Relaxed structures from a DFT study of an O vacancy holding one H in amorphous Ga2O3

They can include metastable forms and reference structures, such as a clean host or a free molecule. Learned potentials proposed many of the starting structures, and made any amorphous part.

A periodic cell (Ga72HO107, charge -1), relaxed in HSE06:
180
Lattice="12.8654 0 0 0 12.8654 0 0 0 12.8654" pbc="T T T"
O 2.173 9.558 0.064
O 12.712 12.051 0.066
Ga 10.7 6.267 0.178
O 6.389 7.351 0.338
O 5.161 10.358 0.265
Ga 5.929 4.284 0.388
Ga 6.786 11.216 0.352
O 3.331 1.087 0.529
O 12.125 9.261 0.53
O 1.923 6.224 0.649
Ga 7.069 1.393 0.67
Ga 1.72 2.002 0.661
Ga 2.441 7.966 0.934
O 2.402 3.699 1.028
Ga 7.894 6.641 1.051
Ga 5.302 8.636 1.125
O 9.747 10.123 1.126
Ga 11.383 11.115 1.078
O 8.385 2.43 1.407
O 12.739 4.115 1.406
Ga 11.479 1.426 1.719
O 10.596 12.694 1.828
O 11.098 6.259 1.946
O 5.977 0.681 1.961
O 0.484 1.46 2.003
Ga 1.551 5.073 2.071
O 7.564 11.483 2.053
O 5.69 4.155 2.188
O 3.848 7.947 2.187
Ga 4.177 1.118 2.26
Ga 12.385 8.866 2.348
O 8.491 5.554 2.456
O 1.271 8.333 2.52
O 6.302 9.349 2.536
Ga 8.356 9.843 2.47
O 8.48 7.994 2.604
O 10.722 2.785 2.703
O 12.245 10.718 2.727
Ga 11.658 4.608 2.819
Ga 4.09 3.459 2.943
O 3.677 12.373 2.925
O 3.206 5.156 3.094
O 6.06 6.627 3.105
Ga 6.983 4.907 3.328
Ga 9.025 2.412 3.44
Ga 9.99 6.811 3.369
Ga 6.775 12.692 3.407
Ga 4.276 6.643 3.482
Ga 9.828 12.262 3.482
O 0.43 5.375 3.556
O 8.488 0.612 3.707
O 11.248 8.291 3.685
Ga 1 1.765 3.773
H 2.226 2.678 3.921
O 9.36 10.539 3.922
O 7.489 3.238 3.963
Ga 2.163 8.912 4.04
Ga 5.486 9.782 4.092
O 10.614 5.153 4.222
Ga 7.403 7.39 4.22
Ga 12.711 11.51 4.346
Ga 2.674 12.019 4.31
O 1.077 0.083 4.441
O 1.552 10.558 4.535
O 11.264 12.855 4.469
O 3.895 9.134 4.632
O 6.103 11.416 4.636
O 5.809 0.963 4.761
O 4.613 3.619 4.825
O 12.634 2.532 4.904
O 9.183 7.477 4.965
Ga 10.38 9.371 4.997
Ga 6.196 2.661 5.138
O 7.119 5.693 5.097
Ga 0.686 6.176 5.233
O 6.627 8.751 5.152
O 9.855 2.609 5.317
O 1.764 7.659 5.329
O 4.116 6.509 5.384
Ga 11.258 1.452 5.591
O 11.855 10.437 5.642
Ga 10.509 4.334 5.834
O 1.763 4.702 5.929
Ga 3.662 4.796 5.896
O 3.556 12.183 5.939
Ga 5.398 12.508 6.009
O 12.122 6.451 6.32
Ga 0.652 3.313 6.38
Ga 3.308 7.791 6.567
O 6.853 3.269 6.69
Ga 7.582 4.996 6.705
O 9.64 9.182 6.675
O 9.373 5.35 6.844
Ga 9.357 7.256 6.871
Ga 6.522 8.754 6.941
O 11.825 3.725 7.01
O 1.462 1.852 7.107
Ga 2.577 11.321 7.246
O 8.834 11.923 7.201
O 11.556 0.706 7.279
O 2.961 9.507 7.355
Ga 12.469 10.438 7.372
O 6.206 0.064 7.559
O 4.193 4.616 7.637
O 7.622 7.47 7.595
O 6.018 10.36 7.622
O 0.844 11.794 7.614
O 5.016 7.969 7.789
O 0.225 8.797 7.883
Ga 12.166 7.096 8.045
O 2.429 6.918 8.079
Ga 10.103 12.769 8.076
O 4.612 2.058 8.229
Ga 5.744 3.576 8.196
Ga 7.387 11.553 8.244
Ga 2.845 2.319 8.264
O 6.791 5.137 8.362
Ga 0.269 0.802 8.494
O 10.417 7.62 8.462
Ga 9.777 9.383 8.527
O 11.013 10.857 8.608
O 3.693 11.66 8.664
Ga 4.422 9.82 8.755
Ga 11.583 3.888 8.875
Ga 6.106 6.751 8.861
O 2.129 3.826 9.02
Ga 1.744 8.428 9.021
Ga 3.123 5.475 9.131
O 12.39 5.558 9.109
Ga 5.945 0.91 9.229
O 8.2 9.959 9.238
O 9.858 3.905 9.329
O 9.537 0.949 9.449
O 6.872 2.539 9.368
O 12.65 2.458 9.389
O 2.043 1.053 9.473
Ga 8.699 2.63 9.702
O 4.728 6.042 9.934
O 7.26 12.516 9.87
O 3.059 9.216 9.969
O 12.363 12.759 10.016
Ga 3.175 12.598 10.126
O 0.448 7.766 10.174
O 5.332 10.126 10.391
Ga 1.315 2.867 10.502
O 6.642 7.598 10.451
Ga 6.994 9.403 10.546
Ga 11.407 11.132 10.465
O 4.669 0.707 10.641
Ga 0.377 5.97 10.74
O 2.235 5.799 10.82
O 0.116 10.25 10.918
O 10.562 9.348 10.993
Ga 8.682 0.193 11.064
O 3.049 3.164 11.41
O 0.252 4.195 11.405
O 8.604 2.175 11.531
Ga 12.275 8.601 11.54
O 2.773 11.555 11.533
Ga 5.253 6.85 11.608
O 10.311 12.198 11.561
Ga 12.139 0.584 11.718
Ga 3.821 9.851 11.683
O 0.851 1.657 11.948
Ga 4.237 1.892 11.97
O 12.071 6.787 12.018
O 7.75 9.923 12.148
Ga 2.83 4.877 12.337
Ga 1.188 10.932 12.255
O 4.098 8.085 12.403
Ga 9.427 9.2 12.446
O 4.633 5.299 12.526
O 7.441 12.792 12.511
O 10.376 4.485 12.633
O 5.82 2.522 12.671
Ga 12.002 3.601 12.671
O 11.286 1.884 12.789
Ga 8.837 3.498 12.818
O 7.597 4.894 12.827
O 9.259 7.37 12.816

A periodic cell (Ga72HO107, charge +1), relaxed in r2SCAN:
180
Lattice="12.8654 0 0 0 12.8654 0 0 0 12.8654" pbc="T T T"
O 5.015 11.183 0.102
Ga 10.777 6.251 0.174
Ga 5.912 4.295 0.348
O 6.462 7.039 0.272
O 12.186 9.249 0.473
Ga 6.843 11.163 0.452
O 3.269 0.803 0.63
Ga 7.042 1.305 0.739
Ga 1.747 1.942 0.765
O 1.921 5.999 0.791
Ga 8.015 6.422 0.89
Ga 2.217 7.887 1.042
Ga 11.387 11.146 1.024
O 9.816 10.073 1.073
Ga 5.341 8.079 1.262
O 8.374 2.362 1.435
O 12.804 4.107 1.441
Ga 4.338 12.334 1.364
Ga 11.323 1.428 1.654
O 0.3 1.275 1.845
O 10.501 12.672 1.754
O 5.885 0.44 1.924
O 11.082 6.3 1.957
O 3.722 7.657 2.022
O 5.554 4.277 2.142
O 6.029 9.517 2.114
O 7.654 11.43 2.148
Ga 12.294 8.885 2.312
Ga 1.568 4.954 2.354
O 2.086 3.011 2.501
O 8.439 5.568 2.464
Ga 8.552 9.87 2.482
O 8.418 8.061 2.584
O 1.167 8.312 2.572
O 10.682 2.842 2.651
O 12.284 10.751 2.674
Ga 11.621 4.632 2.811
H 4.344 1.977 2.87
O 3.856 11.433 2.88
O 5.929 6.812 3.03
Ga 4.064 3.482 3.089
Ga 6.87 4.958 3.279
O 3.206 5.211 3.299
Ga 8.972 2.473 3.433
Ga 9.929 6.848 3.382
Ga 0.964 1.828 3.47
Ga 9.865 12.336 3.48
Ga 6.791 12.695 3.471
O 8.5 0.653 3.724
O 0.331 5.414 3.658
Ga 4.179 6.844 3.689
O 11.215 8.32 3.696
Ga 5.297 9.906 3.751
O 7.388 3.265 3.923
O 9.478 10.608 3.939
O 1.352 0.178 4.143
Ga 2.032 8.935 4.105
O 10.549 5.19 4.201
Ga 7.339 7.462 4.164
Ga 12.808 11.623 4.246
O 11.404 0.125 4.323
O 3.864 8.842 4.33
Ga 2.832 11.97 4.252
O 1.575 10.621 4.614
O 6.091 11.353 4.586
O 5.88 0.88 4.837
O 12.805 2.539 4.8
O 9.081 7.479 4.948
O 6.462 8.844 4.941
O 4.539 3.567 4.955
O 6.965 5.744 5.003
Ga 10.491 9.472 5.011
Ga 6.155 2.604 5.155
O 9.877 2.646 5.248
Ga 0.568 6.239 5.327
O 1.708 7.679 5.397
Ga 11.324 1.542 5.528
O 4.129 6.514 5.575
O 11.906 10.6 5.585
Ga 10.448 4.39 5.817
O 3.633 12.186 5.896
O 1.702 4.796 5.985
Ga 3.596 4.804 5.952
Ga 5.515 12.361 6.1
Ga 0.663 3.349 6.329
O 11.997 6.519 6.401
Ga 7.502 5.012 6.576
O 9.757 9.191 6.65
O 6.851 3.266 6.678
Ga 3.25 7.796 6.657
Ga 6.446 8.912 6.739
O 9.282 5.382 6.811
Ga 9.336 7.295 6.837
O 11.792 3.678 6.906
O 8.837 11.939 7.145
O 11.586 0.743 7.204
O 1.537 2.018 7.183
Ga 2.59 11.41 7.215
O 2.959 9.586 7.28
Ga 12.481 10.533 7.325
O 5.99 10.541 7.445
O 7.564 7.643 7.467
O 6.267 0.174 7.608
O 0.858 11.908 7.564
O 3.967 4.465 7.731
O 5.002 8.135 7.755
O 0.224 8.893 7.812
Ga 10.117 12.802 8.001
O 2.377 6.947 8.133
Ga 5.744 3.583 8.192
O 6.644 5.241 8.188
Ga 12.111 7.162 8.155
O 4.647 2.042 8.267
Ga 7.409 11.655 8.261
Ga 2.911 2.45 8.364
Ga 0.298 0.8 8.456
O 10.328 7.631 8.511
Ga 9.76 9.424 8.508
O 11.011 10.905 8.566
Ga 6.16 6.909 8.735
Ga 4.384 9.862 8.702
O 3.67 11.721 8.68
Ga 11.513 3.858 8.782
O 12.39 5.466 9.049
Ga 1.657 8.501 9.024
O 9.799 3.913 9.238
Ga 3.147 5.554 9.196
O 8.192 10.067 9.216
Ga 5.917 0.968 9.308
O 12.616 2.469 9.32
O 9.543 0.928 9.413
O 6.854 2.617 9.42
O 2.004 1.088 9.495
O 2.459 3.725 9.626
Ga 8.692 2.607 9.668
O 4.752 6.217 9.838
O 3.029 9.22 9.946
O 7.222 12.565 9.941
O 0.233 7.698 9.962
O 12.401 12.759 9.996
Ga 3.119 12.633 10.168
O 5.325 10.185 10.316
O 6.778 7.646 10.357
Ga 11.422 11.147 10.412
Ga 1.145 2.763 10.532
Ga 6.987 9.472 10.502
O 4.535 0.861 10.729
Ga 0.331 5.919 10.676
O 2.204 5.995 10.849
O 0.107 10.161 10.813
O 10.503 9.35 10.957
Ga 8.703 0.197 11.091
O 0.272 4.19 11.435
O 8.635 2.13 11.494
Ga 5.385 6.906 11.486
Ga 12.189 8.568 11.466
O 2.701 11.506 11.53
Ga 3.855 9.898 11.637
O 10.355 12.193 11.558
Ga 12.127 0.548 11.715
O 0.858 1.621 11.989
O 12.163 6.775 12.032
Ga 4.193 1.863 12.224
O 7.653 9.843 12.201
Ga 1.137 10.777 12.217
Ga 2.841 5.073 12.304
O 4.67 5.289 12.315
O 4.5 8.304 12.361
Ga 9.371 9.164 12.41
O 2.876 3.202 12.576
O 7.591 12.741 12.608
O 11.231 1.899 12.714
Ga 12.034 3.586 12.717
O 10.401 4.467 12.684
O 5.821 2.481 12.759
Ga 8.899 3.374 12.816
O 7.647 4.746 12.787
O 9.314 7.319 12.752
O 2.168 9.373 12.837
O 12.726 11.981 12.862

A periodic cell (Ga72HO107, charge +1), relaxed in HSE06:
180
Lattice="12.8654 0 0 0 12.8654 0 0 0 12.8654" pbc="T T T"
O 5.027 11.196 0.106
Ga 10.767 6.252 0.179
O 6.451 7.05 0.281
Ga 5.907 4.299 0.359
Ga 6.851 11.178 0.436
O 12.187 9.242 0.494
O 3.277 0.808 0.621
Ga 7.041 1.312 0.735
Ga 1.751 1.94 0.757
O 1.916 5.999 0.794
Ga 8.002 6.44 0.899
Ga 11.406 11.139 1.037
Ga 2.209 7.888 1.054
O 9.824 10.087 1.072
Ga 5.326 8.094 1.26
O 8.371 2.37 1.425
O 12.793 4.109 1.438
Ga 4.346 12.342 1.364
Ga 11.328 1.432 1.642
O 0.303 1.282 1.836
O 10.527 12.672 1.764
O 5.895 0.444 1.921
O 11.069 6.296 1.96
O 3.718 7.642 2.015
O 6.004 9.516 2.127
O 7.642 11.416 2.141
O 5.565 4.277 2.153
Ga 12.297 8.882 2.327
Ga 1.565 4.949 2.352
O 2.076 3.01 2.495
O 8.43 5.596 2.473
Ga 8.57 9.88 2.481
O 10.683 2.834 2.648
O 8.411 8.081 2.595
O 1.168 8.318 2.586
O 12.288 10.744 2.689
Ga 11.621 4.639 2.808
H 4.334 1.989 2.853
O 3.851 11.459 2.878
O 5.926 6.811 3.039
Ga 4.064 3.496 3.09
Ga 6.873 4.969 3.287
O 3.204 5.21 3.286
Ga 8.977 2.468 3.428
Ga 9.918 6.84 3.385
Ga 0.963 1.824 3.462
Ga 9.881 12.345 3.481
Ga 6.797 12.689 3.46
O 8.505 0.649 3.705
O 0.335 5.411 3.657
Ga 4.178 6.843 3.685
O 11.198 8.324 3.693
Ga 5.302 9.899 3.764
O 7.408 3.279 3.925
O 9.491 10.622 3.933
O 1.347 0.173 4.129
Ga 2.037 8.935 4.118
O 10.554 5.181 4.2
Ga 7.332 7.468 4.164
Ga 2.828 11.975 4.249
O 11.408 0.109 4.345
O 3.865 8.835 4.311
Ga 12.815 11.618 4.254
O 1.583 10.623 4.612
O 6.078 11.366 4.587
O 5.898 0.898 4.82
O 12.818 2.52 4.807
O 9.065 7.447 4.944
O 4.538 3.57 4.952
O 6.947 5.746 5.01
O 6.462 8.848 4.956
Ga 10.504 9.489 5.003
Ga 6.162 2.623 5.14
O 9.889 2.633 5.245
Ga 0.58 6.232 5.328
O 1.71 7.678 5.404
Ga 11.334 1.536 5.532
O 4.108 6.511 5.569
O 11.926 10.585 5.596
Ga 10.441 4.377 5.811
O 3.626 12.201 5.892
O 1.707 4.782 5.977
Ga 3.599 4.801 5.959
Ga 5.502 12.404 6.073
Ga 0.666 3.341 6.329
O 12.02 6.525 6.402
Ga 7.496 5.021 6.578
O 9.723 9.192 6.61
O 6.842 3.276 6.668
Ga 3.249 7.788 6.669
O 9.279 5.374 6.799
Ga 9.328 7.29 6.826
Ga 6.443 8.891 6.752
O 11.798 3.687 6.899
O 11.584 0.741 7.21
O 1.537 2.017 7.191
Ga 2.604 11.405 7.216
O 8.842 11.921 7.184
O 2.997 9.59 7.258
Ga 12.5 10.526 7.338
O 7.566 7.63 7.474
O 5.998 10.502 7.489
O 6.249 0.149 7.602
O 0.871 11.901 7.561
O 3.974 4.469 7.733
O 5.003 8.107 7.759
O 0.243 8.889 7.831
Ga 10.117 12.809 8.011
O 2.384 6.941 8.146
Ga 12.111 7.168 8.149
Ga 5.742 3.582 8.182
O 6.641 5.236 8.189
O 4.646 2.043 8.261
Ga 7.394 11.642 8.269
Ga 2.907 2.426 8.376
Ga 0.3 0.795 8.46
O 10.334 7.665 8.474
Ga 9.742 9.45 8.452
O 11.021 10.891 8.564
Ga 6.155 6.895 8.747
Ga 4.399 9.859 8.694
O 3.67 11.713 8.685
Ga 11.519 3.865 8.774
Ga 1.659 8.477 9.048
O 12.378 5.48 9.053
O 9.808 3.909 9.23
Ga 3.152 5.542 9.202
O 8.199 10.062 9.227
Ga 5.918 0.972 9.297
O 12.621 2.473 9.308
O 9.528 0.941 9.404
O 6.856 2.615 9.401
O 2.002 1.072 9.495
O 2.459 3.71 9.623
Ga 8.69 2.62 9.661
O 4.752 6.202 9.854
O 3.033 9.222 9.933
O 7.218 12.576 9.933
O 0.233 7.699 9.982
O 12.393 12.756 9.99
Ga 3.126 12.627 10.169
O 5.328 10.166 10.318
O 6.769 7.639 10.363
Ga 11.416 11.136 10.415
Ga 1.135 2.768 10.53
Ga 6.991 9.46 10.503
O 4.528 0.873 10.719
Ga 0.318 5.919 10.681
O 2.193 5.968 10.847
O 0.103 10.159 10.824
O 10.515 9.357 10.989
Ga 8.702 0.213 11.081
O 0.248 4.185 11.425
O 8.634 2.149 11.485
Ga 5.381 6.906 11.495
Ga 12.187 8.57 11.482
O 2.708 11.492 11.525
O 10.354 12.209 11.535
Ga 3.855 9.889 11.62
Ga 12.128 0.541 11.71
O 0.858 1.623 11.982
O 12.147 6.775 12.034
Ga 4.193 1.869 12.218
O 7.659 9.849 12.197
Ga 1.144 10.771 12.214
Ga 2.841 5.075 12.31
O 4.665 5.294 12.333
O 4.498 8.309 12.358
Ga 9.372 9.17 12.42
O 2.874 3.203 12.569
O 7.598 12.756 12.601
O 11.242 1.898 12.708
Ga 12.023 3.59 12.716
O 10.393 4.47 12.691
O 5.815 2.488 12.762
Ga 8.885 3.388 12.811
O 7.637 4.758 12.804
O 9.309 7.327 12.771
O 2.157 9.359 12.834
O 12.725 11.971 12.855

A periodic cell (Ga72HO107, charge +1), relaxed in r2SCAN:
180
Lattice="12.8654 0 0 0 12.8654 0 0 0 12.8654" pbc="T T T"
Ga 8.837 3.414 0.006
O 2.205 9.522 0.021
O 7.55 4.76 0.099
O 5.029 11.207 0.118
O 12.751 12.023 0.07
Ga 10.713 6.246 0.206
O 6.457 7.13 0.283
Ga 6.865 11.211 0.394
Ga 5.821 4.253 0.495
O 12.157 9.235 0.528
O 3.381 0.952 0.585
Ga 1.81 1.999 0.65
O 1.799 6.22 0.659
Ga 7.016 1.336 0.773
Ga 7.949 6.501 1.04
Ga 2.2 8.003 1.019
O 9.786 10.108 1.097
Ga 11.402 11.142 1.065
Ga 5.277 8.166 1.193
O 2.505 3.704 1.257
Ga 4.339 12.397 1.345
O 8.347 2.381 1.483
O 12.741 4.204 1.451
Ga 11.588 1.435 1.791
O 10.629 12.724 1.814
O 5.842 0.531 1.981
O 0.586 1.545 1.998
O 10.988 6.273 2
O 3.706 7.694 1.999
O 7.616 11.443 2.117
Ga 1.436 5.192 2.165
O 6.046 9.475 2.16
O 5.366 3.975 2.307
Ga 12.26 8.866 2.363
Ga 8.492 9.861 2.486
O 8.319 5.55 2.585
O 8.37 8.037 2.59
O 1.147 8.317 2.594
O 10.732 2.816 2.687
O 12.266 10.725 2.734
O 3.839 11.464 2.836
Ga 3.591 3.559 2.919
Ga 11.597 4.608 2.866
O 5.866 6.655 3.037
Ga 6.743 4.857 3.346
O 3.029 5.31 3.331
Ga 9.022 2.444 3.422
Ga 9.901 6.813 3.45
Ga 9.88 12.342 3.485
Ga 6.779 12.674 3.455
O 0.307 5.446 3.643
O 8.486 0.635 3.735
Ga 1.452 1.908 3.663
Ga 4.121 6.867 3.667
O 11.167 8.309 3.746
Ga 5.3 9.86 3.775
O 9.442 10.615 3.931
O 7.436 3.222 3.971
Ga 1.995 8.91 4.137
O 1.341 0.123 4.181
Ga 7.274 7.349 4.166
Ga 2.818 11.919 4.234
O 10.538 5.16 4.258
O 3.837 8.829 4.319
Ga 12.812 11.623 4.289
O 11.401 0.093 4.368
O 6.108 11.32 4.566
O 1.572 10.585 4.676
O 5.816 0.85 4.847
O 0.043 2.517 4.798
O 6.416 8.759 4.944
O 8.988 7.391 4.968
Ga 10.486 9.523 5.022
O 4.443 3.382 5.059
O 6.836 5.656 5.079
Ga 6.363 2.476 5.243
H 3.928 2.573 5.222
O 9.926 2.603 5.272
Ga 0.559 6.208 5.331
O 1.696 7.652 5.427
Ga 11.424 1.542 5.517
O 4.123 6.517 5.562
O 11.91 10.588 5.631
Ga 10.462 4.344 5.871
O 3.648 12.145 5.869
O 1.707 4.783 6.024
Ga 3.569 4.855 6.03
Ga 5.525 12.251 6.123
Ga 0.69 3.308 6.363
O 12 6.493 6.42
Ga 7.512 5.038 6.644
O 9.705 9.177 6.623
O 6.875 3.272 6.739
Ga 3.237 7.78 6.676
Ga 6.456 8.866 6.745
O 9.297 5.363 6.837
Ga 9.336 7.275 6.84
O 11.833 3.666 6.95
O 1.58 1.91 7.106
O 8.889 11.954 7.147
O 11.636 0.747 7.223
Ga 2.578 11.374 7.17
O 2.988 9.564 7.258
O 6.026 10.548 7.366
Ga 12.491 10.506 7.374
O 7.555 7.586 7.469
O 6.303 0.172 7.579
O 0.871 11.868 7.612
O 4.144 4.595 7.731
O 5.021 8.124 7.805
O 0.226 8.855 7.861
Ga 10.144 12.852 8.005
O 2.403 6.95 8.17
Ga 12.111 7.131 8.174
Ga 7.455 11.639 8.244
O 4.654 2.089 8.294
Ga 2.894 2.397 8.325
Ga 5.771 3.615 8.262
O 6.759 5.217 8.314
Ga 0.309 0.796 8.506
O 10.334 7.642 8.5
Ga 9.762 9.426 8.485
O 11.016 10.883 8.592
O 3.697 11.699 8.608
Ga 4.375 9.843 8.697
Ga 11.589 3.842 8.838
Ga 6.156 6.872 8.792
O 12.384 5.494 9.118
Ga 1.658 8.473 9.075
O 2.183 3.845 9.197
O 9.857 3.927 9.245
Ga 3.135 5.523 9.22
O 8.169 10.026 9.172
Ga 5.986 0.948 9.273
O 9.591 0.967 9.43
O 12.669 2.447 9.393
O 6.893 2.597 9.441
O 2.064 1.095 9.495
Ga 8.736 2.646 9.695
O 4.772 6.129 9.914
O 7.306 12.552 9.917
O 3.02 9.26 9.952
O 12.423 12.739 10.034
O 0.283 7.708 10.067
Ga 3.178 12.613 10.094
O 5.332 10.214 10.293
O 6.747 7.646 10.393
Ga 11.408 11.145 10.442
Ga 6.98 9.463 10.495
Ga 1.305 2.823 10.559
O 4.675 0.705 10.661
Ga 0.36 5.92 10.746
O 2.236 5.893 10.886
O 0.09 10.176 10.879
O 10.498 9.355 10.998
Ga 8.735 0.235 11.101
O 8.686 2.173 11.523
O 0.308 4.179 11.495
Ga 5.359 6.872 11.543
Ga 12.182 8.568 11.523
O 2.724 11.569 11.502
Ga 3.854 9.952 11.626
O 10.367 12.219 11.587
Ga 12.145 0.571 11.743
O 2.983 3.124 11.667
O 0.893 1.597 11.973
Ga 4.27 1.858 12.01
O 12.083 6.762 12.043
O 7.66 9.879 12.178
Ga 1.156 10.871 12.207
O 4.463 8.337 12.326
Ga 2.809 4.941 12.4
Ga 9.363 9.16 12.444
O 4.614 5.341 12.544
O 7.577 12.805 12.601
O 5.824 2.495 12.733
Ga 12.002 3.604 12.732
O 10.355 4.462 12.688
O 11.329 1.882 12.845
O 9.255 7.325 12.816

A periodic cell (Ga72HO107, charge +1), relaxed in HSE06:
180
Lattice="12.8654 0 0 0 12.8654 0 0 0 12.8654" pbc="T T T"
Ga 8.814 3.423 0.011
O 2.206 9.524 0.024
O 7.536 4.767 0.131
O 5.037 11.223 0.11
O 12.754 12.026 0.069
Ga 10.678 6.242 0.204
O 6.43 7.127 0.292
Ga 6.867 11.213 0.391
Ga 5.813 4.249 0.508
O 3.382 0.95 0.579
Ga 1.817 2.01 0.625
O 12.183 9.238 0.558
O 1.787 6.226 0.654
Ga 7.014 1.332 0.774
Ga 2.185 8.01 1.027
Ga 7.924 6.528 1.06
O 9.813 10.119 1.097
Ga 11.436 11.139 1.088
Ga 5.25 8.181 1.175
O 2.497 3.713 1.265
Ga 4.341 12.397 1.342
O 12.726 4.203 1.429
O 8.339 2.381 1.482
Ga 11.601 1.449 1.771
O 10.674 12.726 1.838
O 5.854 0.515 1.98
O 0.595 1.562 1.984
O 10.961 6.259 1.996
O 3.696 7.668 1.978
Ga 1.429 5.187 2.149
O 6.002 9.482 2.143
O 7.612 11.419 2.117
O 5.357 3.975 2.317
Ga 12.266 8.863 2.384
Ga 8.535 9.871 2.485
O 8.296 5.583 2.603
O 8.353 8.061 2.593
O 1.149 8.32 2.613
O 10.733 2.806 2.687
Ga 11.588 4.607 2.846
O 12.277 10.716 2.761
O 3.824 11.485 2.828
Ga 3.579 3.568 2.924
O 5.856 6.647 3.046
O 3.018 5.314 3.329
Ga 9.023 2.436 3.419
Ga 6.734 4.857 3.355
Ga 9.888 6.794 3.451
Ga 9.905 12.352 3.494
Ga 6.788 12.658 3.452
O 0.305 5.434 3.622
O 8.498 0.627 3.719
Ga 1.449 1.904 3.655
Ga 4.114 6.867 3.659
O 11.145 8.306 3.736
Ga 5.304 9.846 3.771
O 9.469 10.627 3.928
O 7.441 3.222 3.969
O 1.342 0.12 4.169
O 10.536 5.143 4.246
Ga 7.263 7.345 4.157
Ga 2.001 8.913 4.152
Ga 2.824 11.93 4.233
O 3.836 8.815 4.287
Ga 12.827 11.611 4.315
O 11.406 0.059 4.42
O 6.092 11.316 4.559
O 1.591 10.591 4.682
O 5.845 0.841 4.849
O 0.051 2.502 4.809
O 6.41 8.751 4.944
O 8.967 7.356 4.958
Ga 10.504 9.53 5.016
O 4.44 3.378 5.065
O 6.816 5.649 5.082
Ga 6.36 2.476 5.232
H 3.914 2.578 5.21
O 9.939 2.596 5.272
Ga 0.581 6.192 5.302
O 1.688 7.654 5.436
Ga 11.432 1.537 5.519
O 4.098 6.519 5.562
O 11.948 10.538 5.652
Ga 10.467 4.343 5.863
O 3.65 12.153 5.868
O 1.711 4.77 6.013
Ga 3.573 4.854 6.034
Ga 5.527 12.249 6.12
Ga 0.691 3.302 6.368
O 12.008 6.48 6.365
Ga 7.509 5.029 6.633
O 9.657 9.181 6.576
O 6.869 3.269 6.728
Ga 3.227 7.771 6.691
Ga 6.447 8.862 6.743
O 9.292 5.356 6.823
Ga 9.304 7.274 6.822
O 11.842 3.692 6.952
O 1.585 1.911 7.11
O 11.639 0.759 7.232
O 3.015 9.562 7.233
Ga 2.588 11.366 7.164
O 8.912 11.941 7.199
O 6.034 10.543 7.363
Ga 12.514 10.47 7.402
O 7.549 7.594 7.473
O 6.303 0.159 7.58
O 0.879 11.84 7.612
O 4.146 4.597 7.731
O 5.026 8.121 7.811
O 0.229 8.807 7.915
Ga 10.149 0.021 8.021
Ga 12.093 7.124 8.095
Ga 5.769 3.618 8.249
O 2.417 6.942 8.192
O 4.66 2.09 8.284
Ga 2.898 2.369 8.333
O 6.752 5.221 8.295
Ga 7.451 11.639 8.258
O 10.337 7.669 8.439
Ga 9.742 9.453 8.42
Ga 0.309 0.799 8.51
O 11.034 10.848 8.594
O 3.702 11.691 8.601
Ga 4.387 9.843 8.686
Ga 11.61 3.882 8.84
Ga 6.157 6.869 8.794
O 12.398 5.556 9.107
Ga 1.672 8.434 9.127
O 2.221 3.819 9.216
Ga 3.147 5.505 9.231
O 8.172 10.024 9.177
Ga 5.997 0.963 9.262
O 9.887 3.947 9.279
O 9.575 1.001 9.426
O 12.688 2.473 9.361
O 6.901 2.612 9.424
O 2.06 1.074 9.49
Ga 8.741 2.679 9.701
O 4.778 6.123 9.918
O 3.035 9.276 9.935
O 7.307 12.571 9.916
O 12.389 12.755 10.015
Ga 3.189 12.605 10.085
O 0.374 7.741 10.209
O 5.346 10.205 10.283
O 6.747 7.639 10.394
Ga 11.394 11.136 10.445
Ga 6.988 9.452 10.497
O 4.668 0.728 10.642
Ga 1.291 2.834 10.558
Ga 0.355 5.944 10.769
O 2.235 5.846 10.89
O 0.08 10.206 10.898
O 10.516 9.361 11.038
Ga 8.73 0.257 11.099
O 8.668 2.192 11.521
O 0.252 4.181 11.452
Ga 5.36 6.867 11.543
O 2.735 11.563 11.492
Ga 12.196 8.582 11.564
Ga 3.861 9.953 11.607
O 10.362 12.24 11.563
Ga 12.132 0.564 11.736
O 2.956 3.105 11.711
O 0.871 1.608 11.964
Ga 4.27 1.853 12.011
O 12.037 6.761 12.047
O 7.666 9.881 12.178
Ga 1.167 10.877 12.206
O 4.465 8.343 12.304
Ga 2.816 4.941 12.413
O 4.616 5.326 12.537
Ga 9.365 9.167 12.454
O 7.585 12.808 12.605
O 5.815 2.492 12.745
Ga 11.979 3.61 12.714
O 10.331 4.459 12.696
O 11.326 1.883 12.835
O 9.233 7.338 12.839
